Relaxed structures from a DFT study of these cases:
- solid Al(C8H20N3)Cl2 (C8H20N3 has SMILES CN(C)CC[N-]CCN(C)C); molecular crystal, 4 formula units per primitive cell, hypothetical packing copied from the Ga analogue, an ordered model of a disordered crystal
- gaseous Al(C8H20N3)Cl2 (C8H20N3 has SMILES CN(C)CC[N-]CCN(C)C); 4 formula units per primitive cell, hypothetical packing copied from the Ga analogue, an ordered model of a disordered crystal

They can include metastable forms, forms that only their symmetry keeps from distorting, and reference structures, such as a clean host or a free molecule. Many lattices were held, and may come from another functional.

The crystal (Al(C8H20N3)Cl2), relaxed in rev-vdW-DF2 with the lattice free:
{"group": "P2_1/c", "cell": {"a": 10.118, "b": 13.546, "c": 9.322, "beta": 91.14}, "sites": [["Al", "4e", 0.2434, 0.0337, 0.2065], ["C", "4e", 0.1007, 0.6235, 0.8721], ["C", "4e", 0.171, 0.2001, 0.9859], ["C", "4e", 0.1864, 0.0301, 0.9072], ["C", "4e", 0.2499, 0.5699, 0.44], ["C", "4e", 0.27, 0.5464, 0.0185], ["C", "4e", 0.2984, 0.6695, 0.6571], ["C", "4e", 0.331, 0.6505, 0.8155], ["C", "4e", 0.3838, 0.1266, 0.9569], ["Cl", "4e", 0.0568, 0.1026, 0.2739], ["Cl", "4e", 0.4086, 0.1174, 0.3053], ["H", "4e", 0.0313, 0.5727, 0.9225], ["H", "4e", 0.0662, 0.6394, 0.762], ["H", "4e", 0.0669, 0.187, 0.0107], ["H", "4e", 0.0802, 0.0272, 0.9307], ["H", "4e", 0.1046, 0.6928, 0.9346], ["H", "4e", 0.1788, 0.2287, 0.8756], ["H", "4e", 0.1822, 0.628, 0.3972], ["H", "4e", 0.1962, 0.0519, 0.7935], ["H", "4e", 0.2038, 0.014, 0.5496], ["H", "4e", 0.2117, 0.2441, 0.5606], ["H", "4e", 0.2152, 0.7233, 0.6461], ["H", "4e", 0.259, 0.6084, 0.0944], ["H", "4e", 0.3293, 0.719, 0.8798], ["H", "4e", 0.3444, 0.5787, 0.3818], ["H", "4e", 0.3726, 0.5202, 0.0226], ["H", "4e", 0.3829, 0.1507, 0.8436], ["H", "4e", 0.3848, 0.706, 0.6083], ["H", "4e", 0.4265, 0.1854, 0.0242], ["H", "4e", 0.4299, 0.6167, 0.8272], ["H", "4e", 0.4445, 0.0598, 0.9688], ["N", "4e", 0.234, 0.5775, 0.8707], ["N", "4e", 0.2466, 0.1071, 0.0023], ["N", "4e", 0.2671, 0.5751, 0.5939]]}

A free molecule (1 Al, 8 C, 2 Cl, 20 H and 3 N atoms), relaxed in rev-vdW-DF2:
34
pbc="F F F"
H 0.928 2.473 1.251
H 1.819 1.159 2.047
H 2.907 0.225 -0.196
H 2.253 1.706 -0.927
H -2.076 2.863 1.613
H -2.758 2.024 0.172
H -1.054 2.531 0.168
H -2.985 0.995 2.872
H -2.363 -0.67 2.568
H -3.462 0.093 1.39
H 1.081 -2.334 -3.395
H -0.346 -1.236 -3.314
H -0.376 -2.794 -2.446
H 2.562 -2.521 -1.479
H 1.12 -3.177 -0.623
H 2.038 -1.838 0.103
H -0.153 0.011 2.75
H -0.541 1.736 3.059
H 0.931 0.536 -2.535
H 2.478 -0.373 -2.526
Cl -2.092 0.071 -1.691
Cl -1.101 -2.317 0.813
N 0.854 0.601 0.235
C 0.91 1.374 1.444
C 1.986 0.663 -0.647
C -1.866 2.147 0.797
C -2.644 0.28 2.1
C 0.264 -1.955 -2.754
C 1.692 -2.269 -0.845
C -0.318 0.99 2.272
C 1.596 -0.091 -1.92
N -1.488 0.83 1.363
N 0.815 -1.304 -1.549
Al -0.609 -0.428 -0.167
